Relaxed point defects in IrSeSn (Pbca)

Each is one defect in a periodic cell, named by the atoms that it adds and removes. Nearby atoms may have rearranged, and its site needn't be the most stable one. Unless it was free, the lattice is the bulk crystal's, which may come from another functional.

Se in place of one Ir atom (Ir31Se33Sn32, charge +4, atomic moments summing to 0.8 μB), relaxed in r2SCAN:
96
Lattice="0 12.765 0 -11.8586 6.3825 0 0 6.3825 12.7372" pbc="T T T"
Sn -2.185 10.422 0.043
Sn -2.2 4.018 0.057
Sn -3.843 7.225 0.064
Sn -3.753 13.617 0.072
Ir -10.599 6.366 0.683
Ir -7.195 9.542 0.718
Ir -7.178 15.963 0.723
Se -10.074 13.082 0.905
Se -1.129 7.273 1.512
Se -5.078 4.059 1.59
Se -6.785 7.258 1.608
Se -11.059 10.31 1.623
Se -5.072 10.417 1.594
Se -6.721 13.643 1.612
Se -0.851 13.602 1.581
Se -11.017 16.868 1.611
Ir -1.228 9.504 2.43
Ir -1.296 3.123 2.473
Ir -4.695 6.343 2.478
Ir -4.654 12.719 2.486
Sn -9.686 7.221 3.1
Sn -8.107 10.415 3.124
Sn -8.093 16.818 3.124
Sn -2.233 5.506 3.274
Sn -3.782 8.71 3.278
Sn -2.2 11.916 3.265
Sn -3.782 15.089 3.284
Sn -9.565 13.694 3.413
Ir -7.208 6.421 3.896
Ir -10.607 9.58 3.885
Ir -7.162 12.786 3.909
Ir -10.614 16.009 3.903
Se -5.112 5.527 4.787
Se -6.77 8.715 4.776
Se -0.851 8.709 4.76
Se -11.046 11.882 4.765
Se -5.076 11.899 4.791
Se -6.745 15.109 4.782
Se -0.848 15.084 4.783
Se -11.031 18.298 4.767
Ir -1.267 6.397 5.648
Ir -4.665 9.597 5.667
Ir -1.274 12.779 5.652
Ir -4.662 15.992 5.671
Sn -9.669 8.709 6.305
Sn -8.094 11.914 6.301
Sn -9.68 15.132 6.348
Sn -8.118 18.3 6.296
Sn -3.757 7.221 6.447
Sn -2.19 10.403 6.419
Sn -3.754 13.613 6.448
Sn -2.185 16.794 6.445
Ir -7.194 9.537 7.065
Ir -10.594 12.729 7.057
Ir -7.199 15.928 7.074
Ir -10.607 19.11 7.055
Se -0.847 7.221 7.94
Se -11.034 10.427 7.945
Se -6.764 13.624 7.946
Se -0.843 13.615 7.943
Se -11.053 16.808 7.923
Se -6.773 20.003 7.945
Se -5.103 10.427 7.96
Se -5.108 16.815 7.965
Ir -1.284 9.507 8.815
Ir -4.673 12.739 8.847
Ir -4.686 19.113 8.847
Ir -1.268 15.92 8.852
Sn -8.114 10.429 9.452
Sn -2.206 11.872 9.528
Sn -9.68 13.617 9.462
Sn -8.144 16.81 9.456
Sn -9.727 19.971 9.487
Sn -3.764 8.715 9.617
Sn -3.758 15.112 9.622
Sn -2.186 18.297 9.618
Ir -7.203 12.8 10.242
Ir -10.643 15.99 10.208
Ir -7.222 19.192 10.241
Ir -10.61 22.374 10.242
Se -11.215 18.266 11.005
Se -0.859 8.709 11.129
Se -11.041 11.939 11.118
Se -5.112 11.899 11.134
Se -6.778 15.112 11.127
Se -0.849 15.084 11.142
Se -5.075 18.296 11.125
Se -6.757 21.499 11.125
Ir -4.677 9.603 12.03
Ir -1.338 12.788 12.004
Ir -4.681 15.99 12.026
Ir -1.273 19.178 12.027
Sn -9.692 15.135 12.63
Sn -7.857 18.282 12.61
Sn -9.583 21.809 12.574
Sn -8.084 11.984 12.659

Se in place of one Sn atom (Ir64Se65Sn63, charge +2), relaxed in r2SCAN:
192
Lattice="-11.8586 0 12.7372 11.8586 0 12.7372 -11.8586 12.765 0" pbc="T T T"
Se -0.828 0.851 1.608
Se -5.092 4.049 1.598
Se -6.766 7.239 1.587
Se -11.026 10.428 1.587
Ir -1.245 3.154 2.526
Ir -4.664 6.351 2.487
Sn -8.111 10.415 3.091
Sn -3.772 2.346 3.277
Sn -2.184 5.537 3.268
Sn -14.045 11.912 3.262
Ir -7.2 6.416 3.88
Ir -10.599 9.612 3.884
Se -0.879 2.327 4.785
Se -5.099 5.53 4.781
Se -6.769 8.721 4.766
Se -11.034 11.921 4.764
Ir -1.269 0.043 5.669
Ir -4.675 3.228 5.672
Ir -1.274 6.416 5.672
Ir -4.668 9.608 5.669
Se 2.132 2.369 6.31
Sn -8.117 5.537 6.284
Sn -9.679 8.74 6.279
Sn -8.089 11.918 6.262
Sn -2.2 4.048 6.444
Sn -14.045 10.427 6.444
Sn -3.772 0.849 6.452
Sn -3.765 7.235 6.455
Ir 1.296 0.072 7.048
Ir -7.204 3.162 7.067
Ir -10.6 6.367 7.069
Ir -7.2 9.545 7.063
Se 5.071 0.839 7.962
Se -6.778 0.857 7.956
Se -0.87 0.853 7.963
Se -5.102 4.046 7.969
Se -11.032 4.059 7.963
Se 0.813 4.084 7.999
Se -6.774 7.241 7.957
Se -0.853 7.24 7.963
Se -12.699 7.255 7.965
Se -16.956 10.428 7.966
Se -5.095 10.428 7.965
Se -11.007 10.512 7.95
Ir -1.249 3.16 8.825
Ir -13.116 9.574 8.844
Ir -4.668 6.351 8.857
Ir -1.27 9.543 8.854
Ir -16.527 12.737 8.855
Ir -4.674 12.738 8.854
Sn 2.195 0.845 9.501
Sn -8.116 4.046 9.466
Sn 3.754 4.053 9.498
Sn -9.685 7.244 9.468
Sn -8.096 10.422 9.469
Sn -3.762 2.348 9.642
Sn -14.049 5.543 9.638
Sn -2.191 5.542 9.643
Sn -15.604 8.722 9.636
Sn -3.755 8.727 9.64
Sn -2.183 11.919 9.641
Sn -14.056 11.919 9.652
Ir -7.199 0.033 10.247
Ir 1.277 3.226 10.228
Ir -10.59 9.633 10.239
Ir 4.667 0.031 10.258
Ir -10.6 3.228 10.255
Ir -7.201 6.42 10.25
Se -6.768 2.341 11.133
Se -0.835 2.339 11.138
Se 5.098 2.342 11.143
Se -11.022 5.53 11.149
Se 0.838 5.532 11.146
Se -12.69 8.728 11.139
Se -6.767 8.724 11.139
Se -0.842 8.721 11.148
Se -16.956 11.911 11.148
Se -11.029 11.923 11.142
Se -5.099 5.533 11.153
Se -5.089 11.909 11.153
Ir -1.27 0.041 12.037
Ir 10.594 0.04 12.044
Ir -4.663 3.228 12.038
Ir 7.198 3.227 12.041
Ir -13.12 6.419 12.045
Ir -1.267 6.413 12.037
Ir -16.518 9.605 12.035
Ir -4.667 9.607 12.042
Sn -19.967 11.911 12.645
Sn -9.678 2.339 12.655
Sn 2.178 2.349 12.67
Sn -8.11 5.535 12.651
Sn 3.754 5.54 12.661
Sn -9.684 8.725 12.652
Sn 2.175 8.726 12.654
Sn -8.111 11.918 12.66
Sn -3.755 0.85 12.816
Sn 8.109 0.853 12.824
Sn -14.029 4.041 12.832
Sn -2.179 4.042 12.822
Sn -15.609 7.233 12.82
Sn -3.754 7.233 12.826
Sn -14.034 10.426 12.824
Sn -2.18 10.425 12.819
Ir -7.194 3.159 13.43
Ir 4.662 3.162 13.437
Ir -10.594 6.347 13.45
Ir 1.263 6.348 13.438
Ir -19.054 9.54 13.432
Ir -7.2 9.543 13.435
Ir -22.45 12.734 13.438
Ir -10.598 12.737 13.434
Se -6.761 0.85 14.308
Se -0.842 0.857 14.337
Se 5.086 0.857 14.327
Se -5.091 4.044 14.334
Se 0.832 4.047 14.331
Se -12.7 7.235 14.341
Se -6.77 7.241 14.324
Se -0.838 7.238 14.335
Se -16.95 10.424 14.331
Se -11.022 10.432 14.33
Se -5.096 10.428 14.338
Se -10.994 4.031 14.396
Ir -1.274 3.164 15.227
Ir -4.671 6.349 15.23
Ir -13.125 9.542 15.225
Ir -1.27 9.542 15.226
Ir -16.523 12.728 15.22
Ir -4.665 12.737 15.224
Sn -9.665 0.831 15.834
Sn 2.17 0.852 15.843
Sn -8.086 4.045 15.827
Sn 3.742 4.043 15.838
Sn -9.675 7.246 15.834
Sn 2.175 7.234 15.84
Sn -8.112 10.428 15.835
Sn -3.748 2.333 15.993
Sn -2.184 5.538 16.008
Sn -15.61 8.725 16.009
Sn -3.755 8.723 16.009
Sn -14.035 11.915 16.007
Ir -7.187 0.026 16.601
Ir 4.656 0.034 16.619
Ir 1.257 3.226 16.624
Ir -7.2 6.421 16.62
Ir -10.596 9.606 16.624
Ir -10.54 3.193 16.716
Se -6.761 2.322 17.468
Se -0.849 2.345 17.525
Se 5.08 2.34 17.509
Se -11.036 5.545 17.502
Se -5.104 5.528 17.523
Se 0.827 5.535 17.511
Se -12.703 8.722 17.519
Se -6.768 8.729 17.504
Se -0.846 8.72 17.518
Se -16.943 11.906 17.513
Se -11.033 11.916 17.51
Se -5.1 11.912 17.517
Ir -1.276 0.04 18.411
Ir -4.713 3.208 18.409
Ir -1.277 6.417 18.412
Ir -4.669 9.61 18.408
Sn 2.166 2.348 19.028
Sn -8.115 5.553 19.008
Sn -9.689 8.733 19.03
Sn -8.116 11.92 19.022
Sn -3.759 0.845 19.188
Sn -2.204 4.044 19.193
Sn -3.759 7.234 19.188
Sn -14.041 10.427 19.19
Ir -7.312 3.129 19.787
Ir -10.609 6.317 19.8
Ir -7.203 9.54 19.804
Ir -10.602 12.736 19.806
Se -0.844 0.859 20.709
Se -5.181 4.026 20.682
Se -6.785 7.239 20.691
Se -11.026 10.432 20.696
Ir -1.286 3.171 21.594
Ir -4.684 6.349 21.581
Sn 2.171 0.853 22.207
Sn -9.682 7.233 22.209
Sn -8.114 10.427 22.203
Sn -3.763 2.341 22.375
Ir -7.198 6.42 22.989
Ir -10.595 9.602 22.985
Se -0.843 2.345 23.891
Se -5.089 5.528 23.88
Se -6.767 8.724 23.874
Se -11.025 11.907 23.878

Sn in place of one Se atom (Ir64Se63Sn65, charge -2), relaxed in r2SCAN:
192
Lattice="-11.8586 0 12.7372 11.8586 0 12.7372 -11.8586 12.765 0" pbc="T T T"
Se -0.833 0.841 1.596
Se -5.084 4.047 1.603
Se -6.76 7.236 1.59
Se -11.02 10.422 1.588
Ir -1.27 3.153 2.47
Ir -4.654 6.351 2.493
Sn -8.102 10.412 3.098
Sn -3.739 2.344 3.273
Sn -2.15 5.54 3.302
Sn -14.035 11.921 3.264
Ir -7.198 6.409 3.88
Ir -10.59 9.596 3.886
Se -0.82 2.339 4.777
Se -5.096 5.528 4.785
Se -6.764 8.72 4.772
Se -11.025 11.898 4.771
Ir -1.266 0.032 5.669
Ir -4.661 3.223 5.672
Ir -1.371 6.467 5.709
Ir -4.674 9.615 5.678
Sn 2.171 2.353 6.254
Sn -8.108 5.534 6.284
Sn -9.681 8.727 6.288
Sn -8.108 11.92 6.278
Sn -3.744 0.855 6.452
Sn -2.174 4.064 6.457
Sn -3.794 7.246 6.47
Sn -14.038 10.426 6.452
Ir -7.197 3.161 7.068
Ir -10.592 6.353 7.066
Ir -7.204 9.545 7.069
Ir -10.591 12.738 7.063
Se -6.766 0.855 7.955
Se -0.832 0.864 7.963
Se 5.085 0.858 7.955
Se -11.02 4.045 7.952
Se -5.09 4.047 7.97
Se 0.856 4.068 7.97
Se -12.697 7.238 7.966
Se -6.773 7.238 7.961
Se -0.848 7.24 7.993
Se -16.951 10.429 7.968
Se -11.021 10.434 7.955
Se -5.097 10.43 7.971
Ir -1.262 3.17 8.853
Ir -4.678 6.353 8.872
Ir -13.126 9.547 8.853
Ir -1.278 9.563 8.873
Ir -16.516 12.741 8.855
Ir -4.669 12.739 8.859
Sn 2.178 0.858 9.461
Sn -8.108 4.041 9.469
Sn 3.749 4.049 9.462
Sn -9.682 7.235 9.468
Sn -8.111 10.426 9.467
Sn -3.741 2.349 9.639
Sn -14.043 5.535 9.635
Sn -2.177 5.549 9.634
Sn -15.607 8.727 9.638
Sn -3.751 8.726 9.644
Sn -14.034 11.923 9.634
Sn -2.187 11.926 9.639
Ir -7.194 0.031 10.249
Ir -10.589 3.22 10.242
Ir -10.591 9.611 10.249
Ir 4.655 0.035 10.251
Ir 1.271 3.222 10.263
Ir -7.207 6.415 10.259
Se -6.764 2.34 11.14
Se 5.095 2.344 11.137
Se -11.028 5.527 11.118
Se -12.696 8.723 11.146
Se -6.767 8.724 11.141
Se -16.946 11.914 11.15
Se -11.023 11.918 11.134
Se -0.834 2.342 11.152
Se -5.095 5.529 11.158
Se 0.839 5.53 11.151
Se -0.837 8.723 11.158
Se -5.096 11.913 11.152
Ir -1.269 0.033 12.038
Ir 10.582 0.036 12.031
Ir -4.658 3.223 12.039
Ir 7.201 3.224 12.043
Ir -13.133 6.417 12.025
Ir -1.267 6.416 12.047
Ir -16.515 9.607 12.041
Ir -4.658 9.606 12.04
Sn -9.681 2.335 12.652
Sn 2.186 2.346 12.655
Sn -8.112 5.533 12.656
Sn 3.755 5.536 12.655
Sn -9.676 8.732 12.654
Sn 2.183 8.726 12.66
Sn -19.964 11.913 12.651
Sn -8.11 11.923 12.651
Sn 8.109 0.85 12.825
Sn -3.748 0.851 12.824
Sn -14.033 4.046 12.826
Sn -2.177 4.041 12.819
Sn -15.604 7.232 12.828
Sn -3.753 7.231 12.828
Sn -14.033 10.424 12.825
Sn -2.179 10.425 12.821
Ir -7.195 3.158 13.435
Ir 4.668 3.163 13.437
Ir -10.593 6.361 13.386
Ir 1.272 6.351 13.446
Ir -19.049 9.542 13.435
Ir -7.196 9.555 13.431
Ir -22.445 12.711 13.42
Ir -10.593 12.741 13.431
Se -6.761 0.849 14.323
Se -0.836 0.857 14.336
Se 5.091 0.855 14.327
Se -11.008 4.037 14.306
Se -5.094 4.043 14.339
Se 0.844 4.046 14.329
Se -12.683 7.234 14.328
Se -6.785 7.24 14.336
Se -0.833 7.236 14.342
Se -16.941 10.425 14.339
Se -11.017 10.437 14.322
Se -5.091 10.426 14.338
Ir -1.263 3.165 15.226
Ir -4.65 6.349 15.22
Ir -13.12 9.546 15.228
Ir -1.269 9.544 15.226
Ir -16.502 12.734 15.222
Ir -4.663 12.737 15.228
Sn -9.643 0.787 15.814
Sn 2.177 0.849 15.838
Sn -8.118 4.037 15.842
Sn 3.754 4.037 15.836
Sn -9.695 7.244 15.817
Sn 2.184 7.228 15.84
Sn -8.111 10.42 15.834
Sn -3.746 2.344 16.009
Sn -2.182 5.536 16.004
Sn -15.599 8.72 16.022
Sn -3.75 8.723 16.01
Sn -14.032 11.917 16.01
Ir -7.175 0.009 16.618
Ir 4.659 0.032 16.621
Ir -10.576 3.122 16.552
Ir 1.272 3.224 16.622
Ir -7.169 6.416 16.62
Ir -10.585 9.64 16.613
Se -6.762 2.332 17.505
Se -0.837 2.343 17.521
Se 5.098 2.339 17.508
Sn -11.022 5.484 17.476
Se -5.092 5.53 17.526
Se 0.835 5.529 17.507
Se -12.701 8.722 17.533
Se -6.768 8.718 17.509
Se -0.84 8.719 17.519
Se -16.936 11.916 17.521
Se -11.031 11.923 17.51
Se -5.093 11.913 17.52
Ir -1.273 0.043 18.414
Ir -4.661 3.225 18.41
Ir -1.269 6.415 18.407
Ir -4.66 9.608 18.41
Sn 2.182 2.342 19.024
Sn -8.154 5.536 19.018
Sn -9.698 8.717 19.031
Sn -8.114 11.913 19.021
Sn -3.755 0.852 19.196
Sn -2.183 4.042 19.189
Sn -3.754 7.232 19.192
Sn -14.037 10.425 19.196
Ir -7.201 3.164 19.796
Ir -7.198 9.544 19.806
Ir -10.593 12.739 19.807
Ir -10.571 6.383 19.923
Se -0.842 0.859 20.707
Se -5.101 4.046 20.705
Se -6.775 7.232 20.695
Se -11.027 10.434 20.704
Ir -1.271 3.166 21.589
Ir -4.663 6.354 21.594
Sn 2.182 0.849 22.205
Sn -9.663 7.25 22.248
Sn -8.111 10.425 22.204
Sn -3.752 2.347 22.377
Ir -7.185 6.416 22.999
Ir -10.59 9.618 23.006
Se -0.838 2.339 23.884
Se -5.084 5.528 23.891
Se -6.759 8.723 23.876
Se -11.026 11.921 23.869
